Relaxed structures from a DFT study of an ordered monolayer of the carboxylic acid C19H38O2 (R-COOH → RCOO* + ½ H2, R = octadecyl) on bare Mo(110)

They can include metastable forms, forms that only their symmetry keeps from distorting, and reference structures, such as a clean host or a free molecule. Many lattices were held, and may come from another functional. Learned potentials proposed many of the starting structures, and made any amorphous part.

A slab (19 C, 37 H, 12 Mo and 2 O atoms), relaxed in rev-vdW-DF2 with the first 6 atoms held:
70
Lattice="0.9076 5.1342 0 -3.6304 2.5671 0 0 0 54" pbc="T T F"
Mo -1.815 1.284 1
Mo -2.723 3.851 1
Mo 0 3.851 1
Mo 0 0 3.223
Mo -0.908 2.567 3.223
Mo -1.815 5.134 3.223
Mo -1.801 1.295 5.435
Mo -0.012 3.842 5.438
Mo -2.724 3.847 5.474
Mo -3.617 2.56 7.555
Mo -1.87 5.146 7.572
Mo -0.931 2.529 7.803
O -1.644 3.973 9.348
O -0.324 1.134 9.377
C -2.871 4.52 9.615
H 0.475 3.877 10.537
C -2.978 5.404 10.852
H -0.853 5.587 11.223
H -0.264 2.526 11.385
C -1.773 5.381 11.795
H -1.653 4.376 12.243
H -2.963 2.293 12.408
C -1.949 6.434 12.89
H -0.757 1.527 13.382
H -2.904 6.26 13.424
C -1.717 1.356 13.906
H -0.706 5.506 14.404
H -2.037 3.423 14.454
C -1.924 2.444 14.96
H -2.886 2.267 15.481
H 0.162 2.722 15.476
C -0.801 2.538 15.993
H -0.685 1.562 16.503
H -1.157 4.607 16.518
C -1.036 3.633 17.033
H -2 3.448 17.547
H -2.588 6.505 17.562
C 0.078 3.748 18.074
H 0.201 2.776 18.59
H -0.302 5.816 18.591
C -0.172 4.845 19.109
H -2.637 2.607 19.638
H -1.135 4.652 19.622
C -2.691 7.541 20.15
H -0.36 1.904 20.673
H -2.557 6.569 20.665
C -0.227 0.932 21.187
H -1.785 3.827 21.724
H -0.283 5.866 21.697
C -2.749 3.626 22.232
H -2.617 2.654 22.745
H 0.485 3.122 22.759
C -3.011 4.716 23.271
H -0.344 1.946 23.78
H -0.94 5.046 23.812
C -1.904 4.843 24.318
H -1.772 3.871 24.83
H -2.283 6.908 24.841
C -2.171 5.934 25.356
H 0.485 3.176 25.845
H -1.01 1.079 25.931
C -1.081 6.048 26.422
H -2.33 2.994 26.893
H -0.988 5.083 26.958
C -2.242 2.033 27.433
H -2.315 7.005 27.917
H -0.166 2.32 28.047
C -1.155 2.142 28.502
H -1.083 1.214 29.092
H -1.357 2.97 29.201

A slab (19 C, 37 H, 12 Mo and 2 O atoms), relaxed in rev-vdW-DF2 with the first 6 atoms held:
70
Lattice="0.9076 5.1342 0 -3.6304 2.5671 0 0 0 54" pbc="T T F"
Mo -1.815 1.284 1
Mo -2.723 3.851 1
Mo 0 3.851 1
Mo 0 0 3.223
Mo -0.908 2.567 3.223
Mo -1.815 5.134 3.223
Mo -1.815 1.285 5.414
Mo -2.724 3.852 5.468
Mo 0.002 3.851 5.469
Mo 0.001 0.003 7.531
Mo -0.922 2.574 7.669
Mo -1.798 5.138 7.672
O -0.662 2.41 9.775
O -2.062 5.249 9.755
C -3.164 5.036 10.373
C -3.1 4.827 11.863
H 0.233 5.6 11.858
H -2.118 4.376 12.084
H -1.569 1.918 12.289
H 0.542 3.258 12.346
C -0.601 1.407 12.437
C -0.366 1.108 13.918
H -3.021 3.162 14.034
H -0.659 4.441 14.014
H -0.266 2.06 14.476
H -1.525 5.908 14.479
C -0.549 5.393 14.57
C -0.267 5.087 16.041
H -1.478 3.295 16.146
H 0.709 4.568 16.126
H -1.055 0.903 16.599
H -2.324 4.764 16.638
C -1.35 4.24 16.71
H -0.079 3.392 18.244
C -1.05 3.92 18.174
H -2.275 2.137 18.279
H -0.916 4.864 18.738
C -2.135 3.079 18.846
H -3.105 3.61 18.781
C -1.834 2.75 20.308
H -0.863 2.22 20.373
H -2.147 6.098 20.41
H -1.697 3.691 20.876
H 0.649 5.003 20.91
C -2.011 7.04 20.977
C -1.712 6.713 22.44
H -2.936 4.93 22.545
H -0.742 6.182 22.507
H -2.482 2.522 23.006
H -0.138 3.838 23.042
C -2.798 5.873 23.11
H -1.527 5.024 24.642
C -2.5 5.55 24.574
H -0.084 1.194 24.682
H -2.367 6.494 25.138
C 0.049 2.139 25.246
H -0.923 2.665 25.18
C -3.277 4.386 26.71
H -2.306 3.856 26.775
H 0.042 5.167 26.832
H -1.7 1.508 27.32
H -3.138 5.331 27.269
C -0.729 0.981 27.39
C -0.425 0.666 28.855
H -3.085 2.706 28.919
H -0.757 4.009 28.992
H -0.289 1.612 29.411
C -0.606 4.963 29.525
H -1.572 5.493 29.525
H -0.353 4.727 30.571

A slab (19 C, 37 H, 12 Mo and 2 O atoms), relaxed in rev-vdW-DF2 with the first 6 atoms held:
70
Lattice="0.9076 5.1342 0 -3.6304 2.5671 0 0 0 54" pbc="T T F"
Mo -1.815 1.284 1
Mo -2.723 3.851 1
Mo 0 3.851 1
Mo 0 0 3.223
Mo -0.908 2.567 3.223
Mo -1.815 5.134 3.223
Mo -1.814 1.285 5.414
Mo -2.723 3.853 5.468
Mo 0.003 3.851 5.467
Mo -2.723 7.699 7.529
Mo -0.926 2.57 7.672
Mo -1.798 5.132 7.67
O -0.658 2.387 9.77
O -2.056 5.212 9.759
C -3.163 5.015 10.373
C -3.113 4.832 11.868
H 0.204 5.616 11.887
H -2.137 4.376 12.105
H -1.59 1.95 12.279
H 0.535 3.272 12.331
C -0.627 1.433 12.447
C -0.415 1.156 13.936
H -0.71 4.493 14.032
H -3.071 3.213 14.075
H -0.323 2.117 14.482
H -1.582 5.964 14.473
C -0.607 5.449 14.582
C -0.349 5.153 16.06
H -1.558 3.36 16.162
H 0.625 4.636 16.164
H -1.147 0.974 16.612
H -2.417 4.833 16.62
C -1.443 4.312 16.717
C -1.174 4.009 18.19
H -2.386 2.217 18.293
H -0.201 3.487 18.285
H -1.057 4.96 18.746
H -3.239 3.691 18.761
C -2.266 3.167 18.851
C -1.989 2.859 20.322
H -1.017 2.334 20.41
H -2.299 6.205 20.425
H -1.867 3.808 20.88
H 0.486 5.112 20.902
C -2.173 7.152 20.985
H -0.92 6.309 22.536
C -1.89 6.839 22.454
H -3.114 5.055 22.556
H -2.669 2.652 23.014
H -0.321 3.964 23.041
C -2.982 6 23.119
C -2.695 5.681 24.586
H -0.286 1.329 24.689
H -1.725 5.152 24.664
H -2.564 6.626 25.149
H -1.125 2.803 25.177
C -0.154 2.274 25.252
C 0.139 1.955 26.718
H -2.522 3.993 26.79
H -0.173 5.304 26.829
H -1.919 1.643 27.318
H 0.273 2.901 27.279
C -0.947 1.116 27.391
C -0.652 0.794 28.857
H -3.31 2.837 28.923
H -0.979 4.132 28.97
H -0.524 1.736 29.42
C -0.834 5.081 29.513
H -1.802 5.608 29.512
H -0.586 4.835 30.557

A slab (38 C, 74 H, 28 Mo and 4 O atoms), relaxed in rev-vdW-DF2 with the first 14 atoms held:
144
Lattice="-9.076 2.5671 0 -0.9076 -5.1342 0 0 0 54" pbc="T T F"
Mo -2.723 -3.851 1
Mo -9.076 -1.284 1
Mo -6.353 -1.284 1
Mo -3.63 -1.284 1
Mo -0.908 -1.284 1
Mo -7.261 1.283 1
Mo -4.538 1.284 1
Mo -7.261 -2.567 3.223
Mo -4.538 -2.567 3.223
Mo -1.815 -2.567 3.223
Mo -8.168 0 3.223
Mo -5.446 0 3.223
Mo -2.723 0 3.223
Mo 0 0 3.223
Mo -3.599 -1.273 5.433
Mo -0.907 -1.286 5.423
Mo -7.247 1.296 5.446
Mo -5.46 -3.841 5.47
Mo -2.723 -3.837 5.477
Mo -9.075 -1.287 5.479
Mo -6.364 -1.301 5.456
Mo -4.571 -2.526 7.605
Mo -0.038 -0.052 7.565
Mo -8.219 -0.007 7.611
Mo -5.449 -0.01 7.554
Mo -2.756 -0.031 7.626
Mo -1.791 -2.569 7.705
Mo -7.326 -2.615 7.788
O -1.379 -3.963 9.316
O -4.302 -3.874 9.277
O -5.73 1.152 9.341
O -8.115 -1.195 9.372
C -5.492 -3.234 9.564
C -9.346 -0.598 9.58
H -3.861 -1.156 10.349
H -7.998 1.704 10.595
C -5.531 -2.445 10.846
H -6.357 -1.719 10.76
H -1.296 -1.721 10.763
C -0.428 -2.394 10.88
C -4.239 -1.73 11.218
C -8.29 0.963 11.361
H -3.457 -2.472 11.463
H -7.425 0.284 11.469
H -0.716 -3.145 11.648
H -5.816 -3.146 11.652
H -5.211 -0.021 12.088
H -2.704 0.419 12.053
C -4.47 -0.785 12.392
H -7.907 -1.984 12.496
H -0.324 -0.178 12.551
C -8.567 1.674 12.69
C -3.202 -0.104 12.894
C -8.258 -2.718 13.246
H -4.939 -1.338 13.227
H -2.488 -0.874 13.243
H -8.92 0.936 13.44
H -6.518 1.698 13.384
H -5.061 -3.457 13.668
H -2.543 -3.141 13.794
C -3.476 0.881 14.029
H -6.946 -0.528 14.33
H -9.345 -1.272 14.434
C -3.123 -3.621 14.609
C -8.517 -1.993 14.568
H -4.029 0.365 14.837
H -2.471 -4.416 15.018
C -7.287 -1.253 15.096
H -6.455 -1.971 15.228
H -8.866 -2.721 15.328
H -4.033 -1.778 15.277
H -1.524 -1.553 15.53
C -3.414 -2.591 15.698
H -5.965 0.957 16.13
C -2.154 -2 16.325
H -8.362 0.202 16.282
C -7.527 -0.511 16.412
H -4.03 -3.059 16.491
H -1.55 -2.815 16.767
H -3.024 -0.119 16.946
C -6.296 0.244 16.912
H -5.458 -0.466 17.051
H -7.859 -1.231 17.186
H -0.525 0.042 17.275
C -2.445 -0.948 17.393
H -5.884 -2.659 17.914
C -1.186 -0.392 18.052
H -7.374 1.714 18.075
H -3.099 -1.388 18.172
C -6.535 1.007 18.215
H -0.613 -1.224 18.506
H -2.942 -3.631 18.663
C -6.215 -3.36 18.705
H -4.468 1.069 18.858
H -9.523 -0.943 19.03
H -6.863 0.298 19.001
C -2.383 -4.471 19.117
H -4.899 -1.116 19.691
C -1.125 -3.936 19.797
H -7.3 -1.872 19.84
H -2.149 0.232 19.885
C -6.463 -2.579 19.996
H -9.647 -2.21 20.256
H -1.959 -2.033 20.401
C -5.238 -1.809 20.487
H -4.401 -2.515 20.65
H -6.799 -3.277 20.788
H -8.546 0.638 20.796
C -1.413 -2.879 20.861
H -3.917 0.435 21.472
H -2.099 -3.304 21.621
H -6.322 -0.308 21.605
C -9.232 0.21 21.554
C -5.49 -1.019 21.77
H -8.687 -0.638 22.01
H -0.989 -0.456 22.164
C -4.263 -0.257 22.266
H -3.431 -0.968 22.43
H -8.487 -2.93 22.593
H -5.836 -1.711 22.563
C -0.45 -1.307 22.624
H -3.848 -3.142 23.265
C -8.278 1.775 23.339
H -1.145 -1.737 23.372
H -5.338 1.253 23.383
C -4.513 0.535 23.55
H -7.743 0.924 23.803
H -0.948 -4.028 23.94
C -4.186 -3.85 24.048
H -2.448 0.569 24.188
H -4.867 -0.154 24.341
C -9.491 -2.309 24.407
H -7.523 -1.369 24.407
C -8.242 -1.8 25.125
H -2.825 -1.619 25.078
H -0.21 -0.173 25.146
H -5.248 -2.369 25.21
C -4.418 -3.084 25.352
H -7.728 -2.62 25.655
C -3.175 -2.338 25.838
H -8.485 -1.02 25.864
H -2.346 -3.036 26.041
H -4.757 -3.793 26.131
H -3.374 -1.775 26.763

A slab (38 C, 74 H, 28 Mo and 4 O atoms), relaxed in rev-vdW-DF2 with the first 14 atoms held:
144
Lattice="-9.076 2.5671 0 -0.9076 -5.1342 0 0 0 54" pbc="T T F"
Mo -2.723 -3.851 1
Mo -9.076 -1.284 1
Mo -6.353 -1.284 1
Mo -3.63 -1.284 1
Mo -0.908 -1.284 1
Mo -7.261 1.283 1
Mo -4.538 1.284 1
Mo -7.261 -2.567 3.223
Mo -4.538 -2.567 3.223
Mo -1.815 -2.567 3.223
Mo -8.168 0 3.223
Mo -5.446 0 3.223
Mo -2.723 0 3.223
Mo 0 0 3.223
Mo -5.442 -3.826 5.405
Mo -2.722 -3.861 5.463
Mo -9.083 -1.262 5.458
Mo -6.348 -1.275 5.464
Mo -3.603 -1.296 5.474
Mo -0.891 -1.32 5.488
Mo -7.262 1.267 5.453
Mo -7.297 -2.588 7.538
Mo -5.391 -0.061 7.577
Mo -2.762 0.098 7.571
Mo -9.045 2.468 7.621
Mo -4.561 -2.664 7.707
Mo -1.795 -2.597 7.703
Mo -8.137 -0.103 7.792
O -1.616 -0.8 9.054
O -6.013 -2.584 9.302
O -6.556 -0.314 9.304
C -0.327 -1.215 9.546
O -9.438 -0.038 9.465
C -5.61 -1.287 9.565
H -3.089 -2.169 10.548
H -0.829 -4.62 10.718
H -6.945 1.576 10.727
C -4.933 -1.074 10.899
H -4.501 -0.057 10.889
C -9.058 1.989 10.872
C -3.875 -2.089 11.323
H -4.325 -3.095 11.416
C -7.756 1.462 11.465
H -0.826 -0.76 11.567
H -7.857 0.374 11.641
H -5.745 -1.061 11.656
H -1.355 -2.681 12.436
H -2.859 -0.624 12.529
H -8.042 -1.911 12.561
H -5.304 1.472 12.606
C -3.256 -1.652 12.654
C -8.252 -2.98 12.763
C -2.14 -2.54 13.203
H -2.531 -3.553 13.424
H -4.056 -1.564 13.416
C -6.111 1.484 13.365
H -8.175 2.138 13.494
H -6.347 0.419 13.564
H -1.217 -0.887 14.24
H -8.619 -0.198 14.279
H -4.507 -3.865 14.43
H -6.19 -1.968 14.449
C -1.531 -1.927 14.467
C -6.485 -3.018 14.646
C -9.414 -0.117 15.046
C -5.292 -3.79 15.208
H -2.317 -1.833 15.241
H -9.71 -1.159 15.284
H -7.288 -2.97 15.406
H -4.694 0.301 15.419
H -6.847 -0.254 16.125
H -8.561 1.594 16.057
H -2.731 -4.064 16.237
H -4.372 -2.139 16.261
C -8.847 0.551 16.3
C -4.693 -3.179 16.471
C -7.642 -0.178 16.891
C -3.509 -3.974 17.019
H -0.567 -1.937 17.066
H -7.927 -1.223 17.131
H -2.926 0.122 17.239
H -5.475 -3.098 17.251
H -6.781 1.53 17.905
H -5.086 -0.34 17.96
H -0.932 -4.23 18.055
H -2.583 -2.318 18.056
C -7.077 0.488 18.144
C -2.902 -3.357 18.276
C -5.878 -0.258 18.729
C -1.715 -4.142 18.833
H -7.871 0.571 18.911
H -6.175 -1.3 18.963
H -3.682 -3.269 19.057
H -1.126 -0.046 19.057
H -5.907 -3.7 19.754
H -3.315 -0.448 19.788
H -0.81 -2.471 19.864
H -8.215 -1.794 19.89
C -5.301 0.392 19.985
C -1.12 -3.511 20.09
C -4.105 -0.367 20.559
C -9.006 -1.713 20.66
H -4.408 -1.409 20.785
H -6.091 0.473 20.756
H -1.907 -3.425 20.864
H -9.314 -2.754 20.886
H -4.127 -3.821 21.596
H -1.537 -0.569 21.634
H -6.437 -1.903 21.745
H -8.125 -0.03 21.695
C -3.526 0.271 21.82
C -8.429 -1.072 21.921
C -2.336 -0.495 22.397
C -7.239 -1.83 22.505
H -2.642 -1.538 22.612
H -4.318 0.351 22.589
H -7.541 -2.875 22.723
H -9.224 -0.99 22.687
H -2.367 -3.956 23.455
H -8.854 1.869 23.518
H -4.682 -2.003 23.631
H -6.382 -0.146 23.558
C -1.772 0.136 23.67
C -6.684 -1.19 23.777
C -0.594 -0.635 24.264
C -5.5 -1.947 24.376
H -2.577 0.215 24.425
H -0.902 -1.681 24.46
H -7.491 -1.116 24.531
H -5.799 -2.996 24.573
H -9.724 -1.544 25.356
H -7.131 1.682 25.435
H -2.954 -2.148 25.535
H -4.676 -0.276 25.471
C -0.056 -0.019 25.556
C -4.97 -1.325 25.668
C -7.965 1.76 26.152
C -3.787 -2.093 26.255
H -0.877 0.049 26.295
H -5.79 -1.275 26.409
H -8.273 0.733 26.41
H -4.073 -3.129 26.505
H -8.485 -2.9 27.067
H -3.407 -1.62 27.174

A slab (38 C, 74 H, 28 Mo and 4 O atoms), relaxed in rev-vdW-DF2 with the first 14 atoms held:
144
Lattice="-9.076 2.5671 0 -0.9076 -5.1342 0 0 0 54" pbc="T T F"
Mo -2.723 -3.851 1
Mo -9.076 -1.284 1
Mo -6.353 -1.284 1
Mo -3.63 -1.284 1
Mo -0.908 -1.284 1
Mo -7.261 1.283 1
Mo -4.538 1.284 1
Mo -7.261 -2.567 3.223
Mo -4.538 -2.567 3.223
Mo -1.815 -2.567 3.223
Mo -8.168 0 3.223
Mo -5.446 0 3.223
Mo -2.723 0 3.223
Mo 0 0 3.223
Mo -2.728 -3.821 5.44
Mo -0.909 -1.298 5.447
Mo -7.245 1.294 5.439
Mo -9.082 -1.273 5.472
Mo -6.346 -1.28 5.455
Mo -3.622 -1.295 5.477
Mo -4.552 1.266 5.461
Mo -0.05 0.014 7.531
Mo -4.605 -2.552 7.565
Mo -8.124 -0.063 7.579
Mo -2.654 -0.044 7.598
Mo -7.29 -2.644 7.695
Mo -5.415 0.009 7.684
Mo -1.853 -2.592 7.818
O -8.806 -2.589 9.277
O -3.922 -0.173 9.322
O -3.396 -2.448 9.354
O -9.263 -0.293 9.367
C -8.35 -1.308 9.541
C -3.004 -1.151 9.627
H -6.317 0.467 10.345
H -2.048 -4.375 10.558
H -6.701 -2.042 10.629
C -7.499 -1.292 10.785
H -1.453 -1.758 10.916
C -2.283 -1.035 10.952
C -6.881 0.031 11.196
C -1.746 0.331 11.377
H -7.672 0.765 11.437
H -3.486 -4.097 11.543
H -8.129 -1.686 11.608
H -2.991 -1.414 11.719
H -5.657 -3.535 12.137
H -5.144 -0.882 12.08
H -0.706 -3.08 12.4
C -5.948 -0.183 12.383
H -9.11 2.089 12.408
C -0.884 0.195 12.638
C -5.326 1.091 12.935
C -1.242 -3.625 13.199
H -7.036 -3.338 13.23
H -6.501 -0.696 13.194
H -1.46 -0.322 13.431
H -2.08 -2.968 13.499
H -3.6 0.148 13.827
H -4.199 -2.476 13.967
H -8.54 -1.922 14.078
H -8.266 0.588 14.138
C -4.422 0.823 14.133
C -9.372 -1.258 14.386
C -4.746 -3.044 14.745
C -8.791 0.043 14.946
H -4.991 0.271 14.906
H -5.572 -2.381 15.072
H -0.823 -4.37 15.193
H -0.54 -1.86 15.268
H -2.997 -3.984 15.6
H -2.7 -1.476 15.742
H -6.998 -0.829 15.788
C -3.819 -3.316 15.925
H -6.724 1.676 15.89
C -7.829 -0.173 16.116
C -3.234 -2.045 16.529
H -4.37 -3.876 16.705
C -7.25 1.121 16.691
H -4.059 -1.385 16.863
H -8.347 -0.732 16.92
H -8.077 1.78 17.019
H -1.467 -2.968 17.364
H -1.177 -0.461 17.506
H -5.459 0.241 17.529
H -6.098 -2.389 17.66
C -2.291 -2.307 17.698
C -6.292 0.892 17.862
C -1.707 -1.03 18.296
C -6.625 -2.954 18.453
H -2.827 -2.87 18.486
H -2.533 -0.373 18.632
H -6.813 0.324 18.658
H -7.455 -2.3 18.786
H -9.013 0.617 19.13
H -4.838 -3.845 19.287
H -9.633 -2.009 19.276
H -4.562 -1.344 19.441
C -0.761 -1.29 19.464
C -5.671 -3.196 19.623
C -0.179 -0.013 20.064
C -5.096 -1.914 20.226
H -1.296 -1.855 20.252
H -1.913 -4.492 20.403
H -5.286 1.364 20.413
H -5.924 -1.259 20.561
H -7.482 1.637 20.896
H -3.32 -2.824 21.064
H -8.1 -0.993 21.064
H -3.025 -0.327 21.235
C -8.309 2.292 21.233
C -4.15 -2.17 21.4
C -8.638 -1.568 21.844
C -3.569 -0.895 22.014
H -8.843 1.721 22.016
H -4.681 -2.745 22.183
H -9.469 -0.913 22.175
H -4.397 -0.237 22.344
H -6.874 -2.486 22.694
H -1.811 -1.827 22.862
H -6.584 0.013 22.878
H -2.389 -4.474 23.047
C -7.705 -1.833 23.023
C -2.636 -1.166 23.193
C -7.138 -0.56 23.647
H -8.25 -2.408 23.796
C -2.048 0.1 23.816
H -3.181 -1.737 23.97
H -7.973 0.096 23.961
H -2.87 0.77 24.133
H -5.389 -1.47 24.531
H -0.318 -0.852 24.696
H -5.121 1.057 24.722
C -6.227 -0.82 24.846
H -0.89 -3.468 24.879
C -1.138 -0.179 25.013
C -5.679 0.465 25.465
C -1.46 -4.043 25.627
H -6.785 -1.393 25.609
H -1.706 -0.737 25.78
H -6.498 1.101 25.841
H -2.258 -3.385 26.008
H -5.002 0.258 26.308
H -0.783 -4.268 26.466

A slab (19 C, 37 H, 16 Mo and 2 O atoms), relaxed in rev-vdW-DF2 with the first 8 atoms held:
74
Lattice="-5.4456 0 0 -0.9076 -5.1342 0 0 0 54" pbc="T T F"
Mo -5.446 -3.851 1
Mo -2.723 -3.851 1
Mo -3.63 -1.284 1
Mo -0.908 -1.284 1
Mo -4.538 -2.567 3.223
Mo -1.815 -2.567 3.223
Mo -2.723 0 3.223
Mo 0 0 3.223
Mo -5.433 -3.829 5.444
Mo -2.738 -3.862 5.467
Mo -3.625 -1.274 5.452
Mo -0.901 -1.285 5.467
Mo -1.91 -2.55 7.553
Mo -5.35 -0.054 7.593
Mo -3.606 -5.111 7.675
Mo -4.567 -2.632 7.713
O -0.632 -2.494 9.313
O -1.196 -0.218 9.292
C -0.248 -1.189 9.552
H -3.3 -2.294 10.242
C -4.912 -0.974 10.832
H -4.385 -0.007 10.755
C -3.934 -2.105 11.137
H -4.498 -3.04 11.308
H -0.201 -0.872 11.656
H -1.475 -3.209 11.764
H -2.435 -0.907 12.127
C -3.031 -1.818 12.332
C -2.095 -2.984 12.654
H -2.701 -3.894 12.836
H -3.649 -1.585 13.22
H -5.08 -4.116 13.327
H -0.601 -1.811 13.695
C -1.203 -2.725 13.868
C -5.712 -3.885 14.205
H -0.868 -4.796 14.394
H -1.839 -2.501 14.747
H -3.247 -5 14.882
H -4.218 -2.701 15.228
C -4.819 -3.612 15.416
C -3.882 -4.77 15.759
H -3.575 -0.549 15.944
H -5.452 -3.38 16.294
H -0.509 -0.746 16.432
H -2.396 -3.583 16.789
C -2.993 -4.498 16.972
C -1.143 -0.52 17.311
H -1.74 -1.435 17.496
H -3.628 -4.272 17.85
H -4.114 -1.62 17.987
H -6.01 -4.463 18.337
C -0.252 -0.244 18.522
C -4.754 -1.397 18.863
H -5.348 -2.315 19.045
H -0.886 -0.019 19.402
H -2.274 -2.486 19.57
H -3.279 -0.2 19.897
C -3.873 -1.117 20.08
C -2.928 -2.265 20.436
H -3.52 -3.185 20.611
H -4.517 -0.889 20.951
H -5.89 -3.331 21.176
H -1.478 -1.055 21.489
C -2.065 -1.978 21.665
C -1.111 -3.114 22.033
H -1.692 -4.041 22.208
H -2.72 -1.758 22.53
H -4.086 -4.191 22.81
H -5.13 -1.886 23.09
C -5.711 -2.809 23.27
C -4.762 -3.947 23.646
H -5.324 -4.863 23.896
H -0.936 -2.586 24.12
H -4.139 -3.69 24.517

A slab (19 C, 37 H, 16 Mo and 2 O atoms), relaxed in rev-vdW-DF2 with the first 8 atoms held:
74
Lattice="5.4456 0 0 -1.8152 5.1342 0 0 0 54" pbc="T T F"
Mo 0.908 1.284 1
Mo 3.63 1.284 1
Mo 0 3.851 1
Mo 2.723 3.851 1
Mo 0 0 3.223
Mo 2.723 0 3.223
Mo -0.908 2.567 3.223
Mo 1.815 2.567 3.223
Mo 2.71 3.856 5.41
Mo 0.916 1.277 5.471
Mo 3.64 1.297 5.467
Mo 0.008 3.849 5.49
Mo -0.877 2.51 7.644
Mo 1.871 2.57 7.627
Mo 3.535 5.043 7.584
Mo 2.687 0.011 7.688
O 1.262 0.033 9.309
O 0.555 2.268 9.288
C 1.579 1.366 9.54
H 2.769 3.673 10.348
H 3.356 1.157 10.699
C 2.351 1.601 10.824
C 2.457 3.07 11.225
H 1.453 3.443 11.507
H 1.853 1.023 11.627
H -0.973 3.083 11.994
H 5.327 0.308 12.068
C 3.45 3.301 12.361
C 3.393 4.727 12.906
H 3.26 2.585 13.185
H 2.384 4.921 13.321
H 0.008 4.81 13.559
H 0.892 2.022 13.697
C -1 5.008 13.977
C 0.768 1.298 14.527
H -1.122 4.287 14.81
H -0.239 1.498 14.946
H 2.83 1.355 15.179
H 1.924 3.709 15.318
C 1.825 1.564 15.598
C 1.794 2.988 16.149
H 1.695 0.844 16.43
H 0.791 3.198 16.571
H 3.859 3.033 16.794
H 4.774 0.256 16.941
C 2.856 3.244 17.217
C 2.832 4.668 17.772
H 2.726 2.523 18.047
H 1.832 4.878 18.2
H -0.545 4.709 18.404
H 0.375 1.932 18.562
C -1.545 4.92 18.833
C 0.25 1.208 19.391
H 3.775 4.197 19.663
H 4.696 1.417 19.823
H 2.32 1.25 20.021
H 1.419 3.605 20.194
C 1.32 1.457 20.453
C 1.295 2.876 21.019
H 1.196 0.729 21.278
H 0.294 3.08 21.448
H 3.364 2.931 21.649
H 4.247 0.14 21.843
C 2.362 3.124 22.084
C 2.324 4.537 22.663
H 2.244 2.387 22.902
H 1.325 4.724 23.105
H -1.052 4.61 23.279
H -0.169 1.831 23.488
C 3.396 4.796 23.721
C -0.29 1.081 24.287
H 3.287 4.061 24.54
H 4.185 1.274 24.773
H 0.5 1.256 25.034

A slab (19 C, 37 H, 16 Mo and 2 O atoms), relaxed in rev-vdW-DF2 with the first 8 atoms held:
74
Lattice="5.4456 0 0 -1.8152 5.1342 0 0 0 54" pbc="T T F"
Mo 0.908 1.284 1
Mo 3.63 1.284 1
Mo 0 3.851 1
Mo 2.723 3.851 1
Mo 0 0 3.223
Mo 2.723 0 3.223
Mo -0.908 2.567 3.223
Mo 1.815 2.567 3.223
Mo 2.71 3.855 5.409
Mo 0.916 1.277 5.472
Mo 3.64 1.298 5.468
Mo 0.01 3.849 5.49
Mo -0.881 2.515 7.643
Mo 1.868 2.57 7.63
Mo 3.535 5.032 7.584
Mo 2.69 0.016 7.69
O 1.263 0.02 9.311
O 0.546 2.252 9.278
C 1.576 1.354 9.538
H 2.76 3.67 10.335
H 3.342 1.161 10.715
C 2.335 1.602 10.826
C 2.432 3.076 11.213
H 1.423 3.451 11.471
H 1.83 1.03 11.63
H 5.289 0.327 12.04
H -1.013 3.102 12.022
C 3.402 3.325 12.365
C 3.335 4.76 12.887
H 3.196 2.622 13.196
H 2.317 4.961 13.276
H -0.065 4.852 13.587
H 0.82 2.067 13.664
C -1.083 5.058 13.977
C 0.674 1.358 14.503
H -1.225 4.352 14.818
H -0.342 1.565 14.894
H 2.72 1.421 15.203
H 1.815 3.779 15.284
C 1.706 1.638 15.595
C 1.665 3.072 16.123
H 1.554 0.932 16.434
H 0.653 3.288 16.52
H 3.716 3.127 16.811
H 4.626 0.351 16.909
C 2.704 3.343 17.21
C 2.667 4.773 17.746
H 2.557 2.632 18.047
H 1.658 4.988 18.15
H -0.724 4.83 18.422
H 0.179 2.052 18.537
C -1.733 5.042 18.828
C 0.043 1.336 19.371
H 3.571 4.327 19.662
H 4.481 1.544 19.782
H 2.102 1.399 20.036
H 1.184 3.749 20.171
C 1.093 1.603 20.448
C 1.05 3.027 21
H 0.959 0.882 21.278
H 0.041 3.229 21.411
H 3.107 3.102 21.665
H 3.97 0.307 21.822
C 2.098 3.292 22.081
C 2.042 4.711 22.647
H 1.97 2.562 22.904
H 1.038 4.895 23.076
H -1.341 4.802 23.286
H -0.481 2.02 23.463
C 3.102 4.987 23.715
C 4.846 1.276 24.268
H 2.987 4.258 24.539
H 3.871 1.464 24.749
H 0.186 1.463 25.018
